Relaxed point defects in SeS4Mg5 (C2/m)

Each is one defect in a periodic cell, named by the atoms that it adds and removes. Nearby atoms may have rearranged, and its site needn't be the most stable one. Unless it was free, the lattice is the bulk crystal's, which may come from another functional.

Br in place of one S atom (BrMg60S47Se12, charge +1), relaxed in r2SCAN:
120
Lattice="-10.6514 1.8588 7.9281 -7.8489 -7.4353 -7.9303 7.8489 -7.4353 7.9303" pbc="T T T"
Mg -6.727 -7.434 -5.501
S -8.413 -5.574 -4.737
Mg -10.09 -7.435 -3.97
Mg -4.048 -9.425 -3.913
Mg -4.05 -5.444 -3.911
S -5.582 -7.434 -3.203
Mg -7.319 -9.293 -2.423
Mg -7.321 -5.577 -2.423
S -2.794 -9.282 -1.628
S -8.972 -7.437 -1.6
S -2.798 -5.587 -1.626
Mg -4.404 -11.158 -0.817
Mg -4.414 -7.437 -0.836
Mg -10.586 -5.574 -0.837
Mg -4.41 -3.705 -0.814
Se -0.004 -11.143 -0.004
Se -6.159 -9.297 -0.014
Se -12.34 -7.423 0.018
Se -6.163 -5.574 -0.009
Se -12.345 -3.73 0.02
Se -0.006 -3.726 -0.002
Se 0.025 -7.435 0.054
Mg -14.192 -5.577 0.639
Mg -1.749 -13.013 0.833
Mg -7.896 -11.17 0.816
Mg -7.896 -7.431 0.824
Mg -7.899 -3.72 0.823
Mg -1.75 -1.855 0.835
Mg -1.757 -9.297 0.853
Mg -1.759 -5.573 0.851
S -3.364 -11.153 1.604
S -9.5 -9.323 1.582
S -15.69 -7.425 1.608
S -3.37 -7.435 1.597
S -9.549 -5.576 1.609
S -15.69 -3.726 1.609
S -3.366 -3.716 1.604
S -3.361 0.002 1.603
Mg -5.033 -13.014 2.431
Mg 1.11 -11.139 2.424
Mg -5.041 -9.295 2.422
Mg -11.074 -7.577 2.371
Mg -5.04 -5.575 2.428
Mg 1.112 -3.729 2.423
Mg -11.076 -3.575 2.372
Mg -5.04 -1.854 2.424
Mg 1.141 -7.436 2.465
S -6.729 -11.155 3.181
S -12.9 -9.27 3.186
S -0.574 -9.291 3.2
S -6.738 -7.437 3.187
Br -12.898 -5.576 3.19
S -0.571 -5.578 3.193
S -6.74 -3.716 3.189
S -12.903 -1.882 3.19
S -0.563 -1.861 3.191
S -6.73 0.004 3.187
Mg -2.241 -11.152 3.968
Mg -8.39 -9.306 3.969
Mg 3.925 -9.279 3.968
Mg -2.248 -7.43 3.96
Mg -8.404 -5.577 3.962
Mg 3.926 -5.591 3.968
Mg -2.242 -3.722 3.967
Mg -8.391 -1.847 3.97
S -3.918 -13.012 4.741
S -10.088 -11.147 4.724
S -3.921 -9.291 4.734
S -10.099 -7.425 4.728
S 2.249 -7.434 4.75
S -3.926 -5.578 4.734
S -10.099 -3.727 4.728
S -3.919 -1.858 4.733
S 2.214 -11.12 4.755
S 2.217 -3.751 4.753
Mg -5.604 -11.143 5.482
Mg -11.783 -9.298 5.494
Mg 0.53 -9.275 5.514
Mg -5.616 -7.433 5.497
Mg 0.53 -5.593 5.507
Mg -5.615 -3.721 5.496
Mg -11.782 -1.856 5.495
Mg -5.603 -0.008 5.484
Mg -11.7 -5.575 5.654
S -7.312 -13.011 6.275
S -1.128 -11.149 6.336
S -7.285 -9.301 6.326
S 5.052 -9.297 6.322
S -1.124 -7.433 6.327
S -7.291 -5.576 6.327
S 5.051 -5.574 6.323
S -1.12 -3.721 6.325
S -7.284 -1.852 6.325
Mg -8.925 -11.139 7.08
Mg -2.746 -9.289 7.077
Mg -8.884 -7.442 7.103
Mg 3.442 -7.439 7.099
Mg -2.743 -5.573 7.089
Mg -8.884 -3.71 7.104
Mg -2.741 -1.868 7.075
Mg -8.925 -0.014 7.078
Se 1.684 -9.29 7.929
Se -4.487 -7.436 7.93
Se 1.691 -5.578 7.926
Se -4.49 -3.715 7.931
Mg -6.239 -9.291 8.764
Mg -0.048 -7.418 8.754
Mg -6.241 -5.577 8.761
Mg -6.24 -1.86 8.763
S -1.654 -9.262 9.515
S -7.85 -7.44 9.541
S -1.685 -5.576 9.52
S -7.849 -3.714 9.541
Mg -3.359 -7.417 10.352
Mg -3.357 -3.735 10.352
S -5.051 -5.576 11.119
Mg -0.572 -5.575 11.857
S -2.24 -7.439 12.654
Mg -3.93 -5.576 13.428
Se -2.798 -5.576 15.852
